Relaxed structures from a DFT study of interstitial H in amorphous In-Zn oxide (In:Zn = 1:1)

They can include metastable forms and reference structures, such as a clean host or a free molecule. Learned potentials proposed many of the starting structures, and made any amorphous part.

A periodic cell (HIn36O90Zn36, charge -1), relaxed in HSE06:
163
Lattice="12.8171 0 0 0 12.8171 0 0 0 12.8171" pbc="T T T"
O 6.742 0.543 0.121
O 12.759 1.175 0.094
Zn 6.842 7.383 0.117
In 1.902 2.175 0.224
O 1.293 6.043 0.231
O 11.244 6.115 0.233
O 12.708 8.947 0.337
O 4.481 10.509 0.457
O 4.02 2.557 0.578
In 8.041 2.169 0.739
O 9.793 3.353 0.698
O 7.359 9.16 0.825
Zn 11.363 10.173 0.864
O 1.026 11.384 0.944
In 5.468 4.427 1.041
In 6.375 11.418 0.992
Zn 12.766 7.126 1.077
In 3.073 11.949 1.214
O 6.782 5.969 1.333
O 2.73 7.968 1.339
Zn 9.563 12.329 1.264
Zn 2.516 4.965 1.391
Zn 1.324 9.46 1.588
O 1.182 3.593 1.707
In 9.976 5.125 1.669
O 11.305 11.908 1.949
In 4.231 9.055 2.014
In 0.258 0.224 2.135
O 2.292 0.9 2.101
O 6.375 2.764 2.145
O 8.134 11.363 2.166
O 4.946 12.489 2.287
In 4.446 1.756 2.443
O 9.262 7.001 2.506
O 10.517 9.413 2.548
O 4.041 4.76 2.596
In 8.404 9.174 2.575
O 8.772 1.373 2.812
O 2.724 10.346 2.758
O 0.207 7.818 2.913
Zn 7.529 6.079 3.101
O 11.404 5.041 3.237
O 5.762 9.663 3.153
O 8.573 4.425 3.324
O 12.267 1.617 3.529
In 0.192 3.668 3.475
In 11.071 7.617 3.589
Zn 7.556 2.769 3.701
Zn 8.151 12.58 3.724
In 11.297 10.929 3.827
Zn 10.368 1.504 3.973
Zn 5.134 11.428 3.958
Zn 1.661 7.454 4.117
O 0.396 11.765 4.139
O 4.194 2.064 4.369
In 4.082 5.546 4.449
O 6.213 6.439 4.484
O 1.895 5.532 4.622
O 3.684 7.656 4.563
Zn 5.756 8.323 4.588
O 8.168 8.91 4.597
Zn 2.04 10.694 4.554
O 9.981 12.352 4.618
In 9.931 4.829 4.885
O 6.769 12.038 4.892
Zn 0.211 0.584 5.234
Zn 3.4 0.644 5.326
O 10.417 6.762 5.32
O 11.247 9.43 5.261
O 3.706 11.565 5.304
O 10.124 2.816 5.443
O 7.004 2.111 5.49
O 12.798 3.643 5.508
O 1.458 9.031 5.531
Zn 7.359 10.368 5.69
O 1.766 1.34 5.93
Zn 5.169 2.719 5.872
O 4.867 4.597 6.212
O 5.713 9.424 6.159
O 8.293 4.819 6.317
In 9.46 8.391 6.281
In 1.195 4.938 6.537
In 6.678 6.018 6.521
Zn 6.859 0.306 6.576
In 3.162 8.151 6.585
In 10.143 12.058 6.698
O 11.769 0.569 6.767
In 8.437 2.836 6.846
In 12.608 9.357 6.857
In 11.732 2.707 7.049
O 8.851 10.423 6.951
Zn 4.665 11.032 6.991
O 4.43 1.419 7.193
O 8.737 0.654 7.302
O 7.853 7.578 7.433
O 2.264 6.494 7.476
O 5.001 6.897 7.458
O 11.038 8.149 7.729
O 6.263 11.745 7.814
In 2.303 1.491 7.894
O 12.346 4.826 7.915
Zn 5.791 8.668 7.919
O 3.654 9.623 7.903
O 2.3 3.789 8
O 11.505 10.942 8.011
In 3.956 5.131 8.165
O 10.072 3.012 8.264
O 1.641 12.215 8.266
O 0.928 8.821 8.488
O 0.29 1.999 8.607
O 7.218 2.53 8.628
Zn 7.838 10.944 8.655
Zn 5.311 1.936 8.82
In 11.791 6.654 8.945
In 12.529 12.662 8.877
Zn 10.74 9.55 9.212
In 2.122 10.394 9.243
In 9.1 1.4 9.315
Zn 1.893 7.233 9.407
In 8.208 7.379 9.505
H 2.961 1.457 9.632
In 0.711 3.817 9.58
O 4.866 3.759 9.616
O 8.838 9.51 9.677
O 6.865 5.809 9.798
O 9.961 6.074 9.814
O 6.14 8.64 9.764
Zn 10.181 4.163 9.878
O 8.439 12.351 10.001
O 0.536 5.943 10.149
O 3.533 6.174 10.055
O 11.024 0.633 10.169
In 7.021 3.838 10.31
Zn 5.332 6.886 10.295
O 3.74 11.089 10.309
Zn 3.545 0.146 10.518
O 5.357 0.95 10.512
O 11.495 8.286 10.522
O 0.372 11.127 10.552
O 8.951 2.925 10.78
O 2.16 8.565 10.93
O 11.81 3.747 11.007
Zn 3.573 4.287 11.023
Zn 6.849 12.676 11.011
Zn 0.275 9.175 11.235
In 4.945 9.765 11.226
Zn 10.016 12.222 11.243
O 1.862 3.438 11.318
Zn 10.37 7.06 11.618
O 8.454 7.554 11.675
O 6.689 10.863 11.695
In 8.374 9.64 11.759
Zn 12.802 5.16 11.969
Zn 0.776 12.274 12.014
In 11.006 2.194 12.147
O 5.045 7.844 12.098
O 2.606 0.285 12.205
Zn 5.335 1.808 12.236
In 2.982 7.118 12.235
O 6.593 3.376 12.299
O 9.966 10.753 12.449
O 9.552 0.786 12.672
O 3.915 5.244 12.685

A periodic cell (HIn36O90Zn36, charge +1), relaxed in r2SCAN:
163
Lattice="12.8171 0 0 0 12.8171 0 0 0 12.8171" pbc="T T T"
O 6.814 0.562 0.05
O 12.759 1.157 0.075
Zn 6.899 7.363 0.121
In 1.931 2.143 0.207
O 1.255 6.03 0.208
O 11.216 6.155 0.242
O 12.697 8.943 0.328
O 4.063 2.468 0.511
O 4.467 10.454 0.494
In 8.021 2.176 0.748
O 7.293 9.21 0.75
O 9.779 3.374 0.768
Zn 11.341 10.176 0.848
In 6.367 11.492 0.859
In 5.454 4.387 1.018
O 0.996 11.35 0.958
Zn 12.756 7.131 1.095
In 3.06 11.912 1.237
O 6.799 5.934 1.316
Zn 9.514 12.362 1.314
Zn 2.48 4.939 1.394
O 2.722 7.929 1.36
Zn 1.294 9.439 1.635
O 1.147 3.573 1.659
In 9.953 5.159 1.701
O 11.268 11.917 1.924
In 0.242 0.212 2.135
O 2.296 0.889 2.114
In 4.238 9.005 2.079
O 6.36 2.765 2.179
O 8.072 11.389 2.182
O 4.963 12.485 2.27
In 4.429 1.762 2.436
O 9.229 7.007 2.521
In 8.349 9.189 2.519
O 10.478 9.422 2.511
O 4.011 4.691 2.59
O 8.752 1.384 2.838
O 2.721 10.323 2.775
O 0.209 7.868 2.896
Zn 7.491 6.089 3.108
O 5.813 9.601 3.2
O 11.414 5.031 3.279
O 8.534 4.43 3.357
O 12.243 1.636 3.512
In 0.23 3.69 3.49
In 11.057 7.66 3.596
Zn 7.533 2.774 3.73
In 11.256 10.94 3.809
Zn 8.122 12.605 3.75
Zn 5.197 11.399 3.896
Zn 10.351 1.535 3.963
Zn 1.675 7.47 4.063
O 0.365 11.77 4.089
O 4.131 2.071 4.394
In 4.083 5.529 4.431
O 6.193 6.437 4.5
Zn 2.018 10.756 4.543
O 1.836 5.521 4.551
O 3.671 7.65 4.563
O 8.233 8.845 4.558
O 9.963 12.386 4.646
Zn 5.722 8.312 4.67
In 9.896 4.85 4.898
O 6.767 12.042 4.974
Zn 3.462 0.55 5.231
Zn 0.143 0.655 5.16
O 11.252 9.413 5.232
O 3.792 11.477 5.26
O 10.502 6.744 5.356
O 7.009 2.077 5.539
O 10.16 2.83 5.475
O 1.465 9.057 5.492
Zn 7.465 10.327 5.515
O 0.275 3.339 5.552
Zn 5.177 2.713 5.864
O 1.784 0.678 6.036
O 4.868 4.586 6.219
O 5.844 9.47 6.218
In 9.505 8.362 6.276
O 8.3 4.822 6.36
In 1.186 4.947 6.492
In 6.682 6.026 6.55
Zn 6.923 0.276 6.64
In 3.099 8.172 6.595
In 10.202 12.082 6.733
O 11.816 0.588 6.802
In 12.643 9.359 6.823
In 8.451 2.833 6.889
O 8.898 10.422 6.871
Zn 4.732 11.02 6.925
In 11.724 2.73 7.067
O 4.39 1.447 7.225
O 8.727 0.588 7.43
O 4.973 6.94 7.426
O 7.886 7.602 7.436
O 2.247 6.474 7.473
In 2.295 1.63 7.743
O 11.081 8.195 7.746
O 12.346 4.822 7.858
O 3.707 9.659 7.884
O 2.326 3.774 7.982
Zn 5.737 8.672 7.964
O 11.649 10.966 8.001
O 6.267 11.747 8.045
In 3.965 5.161 8.159
O 10.072 3.011 8.315
O 1.062 8.858 8.44
Zn 7.796 10.621 8.465
O 0.324 2.02 8.605
O 7.223 2.528 8.669
Zn 5.304 2.051 8.797
In 11.802 6.653 8.92
O 2.008 12.628 8.919
In 12.626 12.71 8.912
Zn 10.847 9.611 9.234
In 2.252 10.371 9.331
In 9.066 1.422 9.412
Zn 1.91 7.251 9.408
In 8.235 7.377 9.497
In 0.736 3.833 9.604
O 4.889 3.814 9.599
O 8.911 9.608 9.638
O 6.875 5.802 9.708
O 9.991 6.094 9.834
O 6.197 8.604 9.783
Zn 10.191 4.19 9.906
Zn 5.987 12.082 10.012
O 10.947 0.502 10.065
O 0.556 5.954 10.142
O 3.521 6.193 10.066
O 4.016 11.095 10.23
In 7.064 3.869 10.34
Zn 5.356 6.834 10.297
O 5.023 0.932 10.37
O 8.116 12.651 10.439
Zn 3.25 0.105 10.461
O 11.552 8.305 10.511
O 0.434 11.091 10.522
O 8.995 2.982 10.857
O 2.259 8.646 10.938
O 11.842 3.76 11.023
Zn 3.619 4.228 11.029
O 1.999 3.21 11.165
H 7.746 0.137 11.311
Zn 0.316 9.177 11.264
In 4.872 9.618 11.343
Zn 10.07 12.239 11.324
O 6.556 10.888 11.535
Zn 10.385 7.149 11.631
O 8.468 7.611 11.644
In 8.285 9.718 11.687
Zn 12.701 5.235 11.969
Zn 0.708 12.235 12.04
Zn 5.374 1.663 12.132
O 5.066 7.703 12.121
O 2.547 0.209 12.209
In 2.971 7.069 12.246
In 11.023 2.273 12.264
O 6.553 3.334 12.275
O 9.919 10.746 12.446
O 9.615 0.811 12.717
O 3.856 5.175 12.692

A periodic cell (HIn36O90Zn36, charge +1), relaxed in HSE06:
163
Lattice="12.8171 0 0 0 12.8171 0 0 0 12.8171" pbc="T T T"
O 6.824 0.615 0.018
O 12.775 1.166 0.098
Zn 6.916 7.367 0.112
In 1.938 2.149 0.228
O 1.266 6.05 0.207
O 11.223 6.145 0.237
O 12.679 8.97 0.354
O 4.06 2.478 0.531
O 4.516 10.521 0.453
In 8.002 2.259 0.648
O 7.31 9.224 0.749
O 9.764 3.408 0.752
Zn 11.303 10.218 0.844
In 6.413 11.553 0.831
In 5.444 4.42 1.039
O 1.02 11.367 0.954
Zn 12.751 7.146 1.085
In 3.079 11.937 1.22
O 6.769 5.966 1.334
O 2.749 7.985 1.315
Zn 2.481 4.948 1.4
Zn 9.53 12.591 1.483
Zn 1.319 9.456 1.603
O 1.166 3.568 1.687
In 9.981 5.165 1.725
O 11.27 11.948 1.932
In 4.279 9.061 1.974
In 0.266 0.202 2.146
O 2.309 0.883 2.107
O 6.388 2.777 2.145
O 8.08 11.427 2.166
O 4.994 12.492 2.25
In 4.47 1.751 2.422
O 9.257 7.008 2.507
In 8.354 9.23 2.508
O 10.472 9.46 2.509
O 4.016 4.746 2.61
O 2.763 10.344 2.737
O 8.802 1.351 2.83
O 0.179 7.826 2.907
Zn 7.487 6.117 3.118
O 5.779 9.563 3.215
O 11.403 4.937 3.293
O 8.535 4.452 3.357
O 12.258 1.618 3.516
In 0.238 3.663 3.511
In 11.027 7.713 3.596
Zn 7.564 2.776 3.694
In 11.256 10.956 3.808
Zn 8.121 12.598 3.788
Zn 5.202 11.388 3.875
Zn 10.373 1.534 4.016
Zn 1.624 7.433 4.097
O 0.366 11.765 4.074
O 4.176 2.035 4.367
In 4.055 5.523 4.47
O 6.168 6.464 4.514
O 8.316 8.86 4.522
Zn 2.033 10.753 4.503
O 1.804 5.485 4.577
O 3.596 7.609 4.712
Zn 5.541 8.306 4.7
O 9.973 12.382 4.668
In 9.894 4.851 4.895
O 6.77 12.004 4.986
Zn 0.151 0.642 5.171
Zn 3.469 0.554 5.248
O 11.242 9.429 5.22
O 3.802 11.474 5.245
O 10.502 6.744 5.326
O 7.036 2.065 5.515
O 10.159 2.842 5.495
O 1.4 9.084 5.454
Zn 7.465 10.266 5.499
O 0.278 3.295 5.57
Zn 5.195 2.7 5.845
O 1.791 0.669 6.042
O 4.835 4.563 6.206
O 5.868 9.436 6.237
O 8.279 4.813 6.332
In 9.521 8.349 6.27
In 1.187 4.895 6.511
In 6.697 6.051 6.533
Zn 6.96 0.248 6.639
In 2.898 8.207 6.676
O 11.809 0.574 6.809
In 12.61 9.385 6.809
In 10.196 12.074 6.752
In 8.441 2.843 6.885
O 8.912 10.409 6.859
Zn 4.753 10.996 6.896
In 11.712 2.713 7.08
O 4.368 1.459 7.221
O 8.741 0.595 7.432
O 7.95 7.565 7.434
O 2.249 6.419 7.495
O 5.039 6.844 7.526
In 2.279 1.609 7.747
O 11.113 8.172 7.726
O 12.338 4.798 7.844
O 3.726 9.641 7.881
O 2.316 3.743 8.008
Zn 5.597 8.647 7.983
O 11.65 10.951 8.003
O 6.282 11.721 8.048
In 3.964 5.127 8.157
O 10.06 3.018 8.315
O 1.162 8.848 8.305
Zn 7.77 10.52 8.423
O 0.313 2.004 8.612
O 7.21 2.536 8.646
Zn 5.291 2.051 8.79
In 11.769 6.607 8.896
O 1.992 12.618 8.922
In 12.618 12.695 8.915
Zn 10.829 9.576 9.228
In 9.076 1.437 9.402
Zn 1.88 7.193 9.429
In 2.247 10.334 9.357
In 8.222 7.369 9.496
In 0.722 3.798 9.617
O 4.879 3.81 9.606
O 8.902 9.566 9.626
O 6.89 5.816 9.811
O 9.98 6.077 9.828
O 6.204 8.619 9.77
Zn 10.177 4.17 9.942
O 10.927 0.47 10.027
Zn 6.07 12.13 10.003
O 0.517 5.907 10.119
O 3.514 6.177 10.084
O 3.995 11.052 10.239
In 7.038 3.867 10.318
Zn 5.342 6.843 10.284
O 5.021 0.923 10.362
Zn 3.266 0.064 10.454
O 11.569 8.264 10.478
O 0.456 11.075 10.52
O 8.097 12.731 10.466
O 8.935 2.985 10.85
O 2.184 8.596 10.902
O 11.832 3.736 11.047
Zn 3.599 4.252 11.038
O 1.974 3.239 11.201
H 7.738 0.227 11.336
Zn 0.279 9.171 11.289
In 4.956 9.646 11.327
Zn 10.032 12.282 11.353
O 6.616 10.908 11.527
Zn 10.384 7.128 11.617
O 8.477 7.619 11.643
In 8.322 9.711 11.688
Zn 12.714 5.239 11.968
Zn 0.737 12.235 12.037
Zn 5.351 1.695 12.115
O 5.059 7.745 12.117
O 2.562 0.229 12.203
In 2.978 7.08 12.237
In 11.064 2.29 12.334
O 6.515 3.376 12.26
O 9.994 10.691 12.323
O 9.633 0.851 12.73
O 3.861 5.195 12.705

A periodic cell (HIn36O90Zn36, charge +1), relaxed in r2SCAN:
163
Lattice="12.8171 0 0 0 12.8171 0 0 0 12.8171" pbc="T T T"
O 0.045 1.074 0.081
In 1.935 2.152 0.196
O 1.233 6.057 0.218
O 11.221 6.146 0.241
Zn 6.896 7.32 0.153
O 6.746 0.898 0.386
O 12.685 8.99 0.388
O 4.581 10.554 0.542
O 4.038 2.539 0.578
O 9.952 3.344 0.576
O 7.324 9.155 0.759
Zn 11.268 10.222 0.834
In 6.41 11.695 0.918
In 5.386 4.396 1.011
O 1.068 11.355 0.995
Zn 12.729 7.166 1.095
In 3.111 11.947 1.301
Zn 2.441 4.959 1.386
O 6.724 5.906 1.364
O 2.751 7.965 1.383
Zn 9.514 12.743 1.531
H 6.442 1.897 1.679
O 1.161 3.555 1.674
In 10.019 5.068 1.685
Zn 1.316 9.453 1.669
O 11.233 11.948 1.905
In 4.302 9.043 2.039
O 2.255 0.917 2.138
In 0.242 0.176 2.159
O 8.1 11.45 2.165
O 6.207 2.661 2.29
O 4.933 12.609 2.354
O 9.257 6.93 2.512
O 10.446 9.428 2.507
In 4.131 1.9 2.584
O 3.97 4.562 2.626
In 8.303 9.256 2.553
O 2.784 10.335 2.801
O 8.865 1.314 2.915
O 0.193 7.861 2.919
Zn 7.524 6.08 3.115
O 5.848 9.605 3.223
O 8.551 4.375 3.285
O 11.427 4.95 3.289
O 12.289 1.608 3.546
In 0.27 3.664 3.527
In 11.023 7.666 3.581
Zn 7.638 2.695 3.661
In 11.284 10.911 3.788
Zn 8.168 12.557 3.846
Zn 5.21 11.419 3.911
Zn 10.422 1.505 4.076
Zn 1.656 7.473 4.096
O 0.385 11.748 4.073
In 4.064 5.514 4.436
O 3.909 2.15 4.548
O 1.805 5.489 4.534
O 6.181 6.441 4.476
O 3.646 7.615 4.607
O 8.278 8.872 4.576
Zn 2.055 10.758 4.572
Zn 5.649 8.309 4.687
O 10.024 12.344 4.661
In 9.881 4.861 4.865
O 6.782 12.003 5
Zn 0.182 0.636 5.193
O 10.506 6.744 5.348
O 11.258 9.435 5.264
O 3.831 11.459 5.299
Zn 3.488 0.517 5.371
O 6.973 2.074 5.466
O 10.183 2.863 5.494
O 1.468 9.062 5.502
O 0.33 3.253 5.589
Zn 7.452 10.287 5.612
Zn 5.176 2.722 5.871
O 1.77 0.488 6.146
O 4.869 4.602 6.229
O 5.82 9.45 6.237
O 8.262 4.819 6.295
In 9.52 8.364 6.297
In 1.176 4.923 6.489
In 6.661 6.057 6.542
Zn 6.923 0.266 6.644
In 3.079 8.189 6.646
In 10.241 12.049 6.733
O 11.819 0.585 6.832
In 8.421 2.837 6.825
In 12.644 9.369 6.848
O 8.913 10.43 6.924
Zn 4.763 11.043 6.998
In 11.703 2.725 7.09
O 4.344 1.433 7.217
O 8.771 0.658 7.256
O 4.951 6.972 7.446
O 7.891 7.58 7.413
O 2.224 6.456 7.472
In 2.25 1.613 7.765
O 12.316 4.805 7.828
O 11.092 8.183 7.76
O 3.72 9.671 7.926
O 2.311 3.763 7.989
Zn 5.731 8.714 8.008
In 3.946 5.178 8.145
O 11.636 10.97 8.089
O 6.267 11.812 8.067
O 10.022 3.007 8.335
O 1.101 8.852 8.407
O 0.297 2.019 8.627
O 7.162 2.477 8.581
Zn 8 10.842 8.595
Zn 5.249 1.97 8.788
In 11.749 6.603 8.92
O 2.024 12.668 9.022
In 12.635 12.708 8.992
In 9.063 1.353 9.299
Zn 10.832 9.568 9.291
Zn 1.857 7.228 9.417
In 2.257 10.326 9.396
In 8.212 7.372 9.484
In 0.726 3.834 9.59
O 4.805 3.761 9.571
O 6.778 5.838 9.601
O 8.905 9.457 9.654
O 9.938 6.031 9.837
O 6.198 8.646 9.832
O 8.38 12.323 9.938
Zn 10.143 4.133 9.951
O 0.527 5.915 10.131
O 3.51 6.192 10.063
Zn 6.349 12.257 10.099
O 11.027 0.65 10.225
In 6.91 3.895 10.167
Zn 5.312 6.913 10.304
O 3.973 11.038 10.323
O 5.138 0.921 10.438
Zn 3.357 0.052 10.49
O 11.55 8.211 10.518
O 0.447 11.063 10.546
O 8.786 2.914 10.78
O 2.14 8.588 10.941
O 11.822 3.741 10.99
Zn 3.563 4.3 11.018
O 1.969 3.244 11.187
Zn 9.923 12.178 11.232
Zn 0.243 9.153 11.31
In 5.04 9.718 11.402
Zn 10.335 7.101 11.635
O 8.417 7.522 11.656
In 8.327 9.656 11.726
O 6.7 11.041 11.65
Zn 12.683 5.232 11.969
In 11.227 2.059 12.09
Zn 0.84 12.165 12.052
Zn 5.288 1.728 12.175
O 6.468 3.458 12.188
O 5.052 7.767 12.153
O 10.096 10.577 12.186
O 2.654 0.234 12.251
In 2.951 7.13 12.263
O 9.639 0.751 12.623
O 3.817 5.226 12.702
In 8.229 2.353 12.801

A periodic cell (HIn36O90Zn36, charge +1), relaxed in HSE06:
163
Lattice="12.8171 0 0 0 12.8171 0 0 0 12.8171" pbc="T T T"
O 0.045 1.086 0.091
Zn 6.914 7.319 0.148
In 1.933 2.157 0.205
O 1.246 6.063 0.223
O 11.227 6.131 0.237
O 6.755 0.919 0.37
O 12.672 8.995 0.4
O 4.604 10.591 0.52
O 4.031 2.546 0.592
O 9.938 3.355 0.561
O 7.346 9.148 0.762
Zn 11.247 10.224 0.84
In 6.416 11.734 0.897
In 5.379 4.409 1.019
O 1.079 11.363 0.983
Zn 12.729 7.163 1.096
O 6.731 5.898 1.347
In 3.113 11.956 1.282
Zn 2.447 4.963 1.396
O 2.767 8.008 1.353
Zn 9.526 12.77 1.542
Zn 1.333 9.463 1.635
H 6.444 1.923 1.668
O 1.183 3.545 1.702
In 10.035 5.054 1.694
O 11.238 11.952 1.916
In 4.316 9.083 1.988
O 2.257 0.905 2.128
O 8.086 11.47 2.149
In 0.251 0.162 2.159
O 6.202 2.669 2.285
O 4.938 12.607 2.336
O 9.287 6.902 2.502
O 10.423 9.448 2.517
In 4.145 1.863 2.569
O 3.984 4.637 2.63
In 8.284 9.3 2.557
O 2.802 10.351 2.776
O 8.873 1.312 2.938
O 0.156 7.824 2.933
Zn 7.521 6.077 3.101
O 5.83 9.589 3.22
O 8.546 4.376 3.291
O 11.411 4.868 3.294
O 12.294 1.582 3.549
In 0.256 3.623 3.53
In 10.988 7.691 3.576
Zn 7.635 2.696 3.66
In 11.284 10.912 3.792
Zn 8.182 12.548 3.85
Zn 5.219 11.418 3.904
Zn 10.428 1.507 4.099
Zn 1.611 7.458 4.133
O 0.385 11.733 4.064
O 3.944 2.124 4.518
In 4.051 5.533 4.455
O 6.178 6.461 4.476
O 1.809 5.496 4.575
O 8.32 8.891 4.561
Zn 2.069 10.746 4.552
O 3.62 7.614 4.674
Zn 5.574 8.316 4.696
O 10.036 12.334 4.673
In 9.872 4.857 4.859
O 6.797 11.984 4.999
Zn 0.181 0.605 5.2
O 10.488 6.742 5.322
O 11.259 9.441 5.264
O 3.839 11.466 5.291
Zn 3.487 0.526 5.394
O 6.979 2.074 5.48
O 10.179 2.871 5.508
O 1.444 9.071 5.5
O 0.322 3.256 5.589
Zn 7.46 10.262 5.625
Zn 5.172 2.727 5.861
O 1.769 0.51 6.151
O 4.851 4.604 6.216
O 5.836 9.434 6.25
O 8.244 4.81 6.28
In 9.53 8.356 6.294
In 1.179 4.904 6.502
In 6.67 6.073 6.517
Zn 6.947 0.259 6.637
In 3.007 8.193 6.68
In 10.243 12.049 6.737
O 11.813 0.582 6.838
In 8.419 2.844 6.83
In 12.632 9.377 6.846
O 8.932 10.427 6.929
Zn 4.775 11.023 6.982
In 11.702 2.722 7.087
O 4.32 1.46 7.225
O 8.787 0.66 7.262
O 7.933 7.548 7.414
O 2.23 6.436 7.485
O 4.98 6.929 7.471
O 11.112 8.167 7.745
In 2.236 1.615 7.772
O 12.315 4.802 7.82
O 3.722 9.658 7.924
O 2.303 3.758 8.004
Zn 5.666 8.695 8.022
In 3.948 5.168 8.14
O 11.646 10.969 8.083
O 6.275 11.811 8.066
O 10.024 3.006 8.328
O 1.135 8.847 8.358
O 0.288 2.021 8.622
O 7.165 2.483 8.582
Zn 8.008 10.845 8.593
Zn 5.249 1.976 8.79
In 11.734 6.585 8.91
O 2.007 12.678 9.024
In 12.633 12.708 8.989
In 9.079 1.363 9.291
Zn 10.824 9.547 9.275
Zn 1.847 7.196 9.427
In 2.243 10.294 9.41
In 8.204 7.376 9.485
In 0.716 3.819 9.594
O 4.807 3.769 9.569
O 6.803 5.843 9.684
O 8.901 9.457 9.658
O 9.936 6.027 9.827
O 6.195 8.646 9.833
O 8.389 12.346 9.929
Zn 10.147 4.127 9.954
O 0.503 5.893 10.118
O 3.515 6.185 10.063
Zn 6.38 12.288 10.097
O 11.036 0.649 10.222
In 6.902 3.894 10.165
Zn 5.312 6.91 10.32
O 3.928 10.999 10.349
O 5.131 0.915 10.438
Zn 3.358 0.026 10.486
O 11.554 8.198 10.502
O 0.459 11.057 10.545
O 8.774 2.915 10.765
O 2.11 8.552 10.932
O 11.821 3.725 10.996
Zn 3.548 4.313 11.015
O 1.949 3.262 11.205
Zn 9.911 12.199 11.239
Zn 0.228 9.147 11.32
In 5.07 9.729 11.393
Zn 10.339 7.083 11.626
O 8.432 7.54 11.648
O 6.72 11.045 11.645
In 8.339 9.655 11.73
Zn 12.694 5.233 11.968
Zn 0.849 12.178 12.045
In 11.232 2.062 12.102
O 2.657 0.251 12.248
Zn 5.286 1.749 12.171
O 6.465 3.464 12.186
O 5.047 7.794 12.16
O 10.088 10.591 12.184
In 2.957 7.132 12.265
O 9.643 0.774 12.627
O 3.826 5.235 12.7
In 8.229 2.371 12.774

A periodic cell (HIn36O90Zn36, charge +1), relaxed in r2SCAN:
163
Lattice="12.8171 0 0 0 12.8171 0 0 0 12.8171" pbc="T T T"
O 6.634 0.472 0.087
O 0.001 1.105 0.111
Zn 6.854 7.291 0.146
In 1.947 2.136 0.21
O 1.281 5.972 0.202
O 11.198 6.115 0.265
O 12.708 8.906 0.35
O 9.608 3.382 0.427
O 4.475 10.352 0.548
O 4.032 2.541 0.593
In 7.944 2.031 0.797
O 7.352 9.082 0.836
Zn 11.39 10.147 0.882
In 5.465 4.356 0.986
O 1.039 11.328 0.964
In 6.35 11.315 1.036
Zn 12.812 7.09 1.064
O 6.958 5.769 1.244
In 3.103 11.859 1.23
Zn 9.566 12.267 1.233
O 2.713 7.904 1.349
Zn 2.519 4.939 1.388
In 9.806 5.076 1.588
Zn 1.317 9.412 1.627
O 1.183 3.564 1.679
O 11.314 11.888 1.922
O 2.333 0.851 2.105
In 0.296 0.194 2.167
O 6.362 2.728 2.17
In 4.176 8.923 2.241
O 8.154 11.329 2.169
O 4.952 12.438 2.32
In 4.446 1.695 2.455
O 4.074 4.825 2.545
O 9.163 6.985 2.464
In 8.418 9.146 2.587
O 10.552 9.349 2.609
O 8.755 1.381 2.793
O 2.691 10.298 2.817
O 0.231 7.817 2.892
O 11.355 5.093 3.133
Zn 7.479 6.006 3.098
O 5.799 9.679 3.181
O 8.593 4.39 3.357
In 11.069 7.397 3.388
O 12.266 1.653 3.517
In 0.213 3.721 3.463
Zn 7.547 2.755 3.731
Zn 8.168 12.562 3.715
In 11.293 10.931 3.812
Zn 10.363 1.498 3.957
Zn 5.114 11.409 4.008
Zn 1.651 7.442 4.111
O 0.408 11.777 4.11
O 4.131 2.118 4.373
In 4.093 5.566 4.421
O 3.659 7.69 4.427
O 6.227 6.439 4.491
O 1.878 5.495 4.58
Zn 6.03 8.358 4.617
O 8.117 8.937 4.637
Zn 2.018 10.684 4.593
O 9.982 12.404 4.596
In 9.999 4.84 4.914
O 6.765 12.063 4.885
Zn 0.142 0.575 5.19
Zn 3.318 0.653 5.241
O 10.482 6.843 5.275
O 3.67 11.602 5.323
O 10.107 2.788 5.44
O 6.972 2.106 5.52
O 12.608 3.833 5.486
O 1.414 9.009 5.532
O 11.124 9.896 5.582
Zn 7.336 10.436 5.744
O 1.687 1.372 5.866
Zn 5.138 2.71 5.873
O 4.899 4.605 6.204
O 5.641 9.472 6.171
In 9.488 8.454 6.269
O 8.364 4.83 6.362
In 1.101 5.054 6.526
In 3.269 8.214 6.504
Zn 6.958 0.291 6.564
In 6.697 5.98 6.556
In 10.243 11.938 6.675
O 11.836 0.528 6.806
In 8.446 2.817 6.842
In 12.637 9.381 6.922
In 11.716 2.674 7.009
O 8.78 10.447 7.029
Zn 4.629 11.111 7.074
O 4.305 1.489 7.227
O 8.817 0.621 7.279
O 2.27 6.561 7.426
O 4.979 6.98 7.381
O 7.836 7.627 7.394
In 2.26 1.694 7.798
O 11.002 8.226 7.76
O 3.384 9.82 7.766
O 6.235 11.84 7.848
Zn 5.995 8.656 7.855
O 2.248 3.852 7.962
O 12.299 4.881 7.978
In 3.948 5.166 8.098
O 11.599 11.028 8.189
O 10.081 2.967 8.296
O 0.259 2.059 8.602
O 0.82 8.75 8.622
O 7.254 2.447 8.682
Zn 7.802 10.969 8.702
Zn 5.353 1.839 8.775
O 1.991 12.698 8.928
In 11.844 6.779 8.984
In 12.612 12.749 9.009
In 9.106 1.361 9.297
Zn 10.746 9.628 9.282
Zn 1.924 7.2 9.391
In 2.135 10.28 9.39
O 4.819 3.706 9.512
O 6.82 5.804 9.522
In 8.236 7.386 9.476
In 0.694 3.876 9.606
Zn 10.315 4.244 9.733
O 6.158 8.629 9.722
O 8.837 9.54 9.707
O 9.992 6.116 9.802
O 3.538 6.143 10.008
O 8.366 12.391 10.053
In 6.876 3.887 10.235
O 0.545 5.966 10.217
Zn 5.335 6.887 10.202
O 11.005 0.68 10.282
O 3.821 10.956 10.333
O 5.145 0.869 10.442
Zn 3.38 12.812 10.429
O 11.447 8.32 10.586
O 0.418 11.089 10.558
O 8.914 3.195 10.733
O 2.17 8.535 10.949
O 11.798 3.724 11.037
Zn 3.578 4.244 10.966
Zn 6.677 12.603 10.972
O 1.967 3.213 11.163
Zn 0.268 9.11 11.265
In 4.974 9.658 11.321
Zn 9.942 12.188 11.259
Zn 10.34 7.052 11.638
O 8.413 7.482 11.649
H 9.056 3.398 11.705
O 6.689 10.818 11.718
In 8.375 9.585 11.791
Zn 12.69 5.179 12.002
Zn 0.823 12.2 12.046
O 5.101 7.693 12.06
O 2.64 0.229 12.199
Zn 5.229 1.733 12.169
In 11.122 2.071 12.158
O 6.54 3.273 12.207
In 3.002 7.07 12.246
O 9.968 10.73 12.48
O 3.893 5.169 12.635
O 9.527 0.782 12.675
